Relaxed crystal structures

MnCo5Al4 (P4/mmm), relaxed in r2SCAN:
{"group": "P4/mmm", "cell": {"a": 2.84, "c": 14.12}, "sites": [["Mn", "1a", 0, 0, 0], ["Co", "1d", 0.5, 0.5, 0.5], ["Co", "2h", 0.5, 0.5, 0.1014], ["Co", "2h", 0.5, 0.5, 0.3014], ["Al", "2g", 0, 0, 0.1988], ["Al", "2g", 0, 0, 0.4002]]}

MnCo5Al4 (R-3m), relaxed in r2SCAN:
{"group": "R-3m", "cell": {"a": 4.004, "c": 24.565}, "sites": [["Mn", "3a", 0, 0, 0], ["Co", "6c", 0, 0, 0.101], ["Al", "6c", 0, 0, 0.2], ["Co", "6c", 0, 0, 0.2989], ["Al", "6c", 0, 0, 0.3988], ["Co", "3b", 0, 0, 0.5]]}

MnCo3Ga4 (P4/mmm), relaxed in r2SCAN:
{"group": "P4/mmm", "cell": {"a": 2.885, "c": 11.724}, "sites": [["Mn", "1a", 0, 0, 0], ["Co", "1b", 0, 0, 0.5], ["Co", "2g", 0, 0, 0.2596], ["Ga", "2h", 0.5, 0.5, 0.142], ["Ga", "2h", 0.5, 0.5, 0.3802]]}

MnCo3Ga4 (I4/mmm), relaxed in r2SCAN:
{"group": "I4/mmm", "cell": {"a": 5.969, "c": 5.528}, "sites": [["Mn", "2a", 0, 0, 0], ["Co", "2b", 0, 0, 0.5], ["Co", "4c", 0, 0.5, 0], ["Ga", "8f", 0.25, 0.25, 0.25]]}
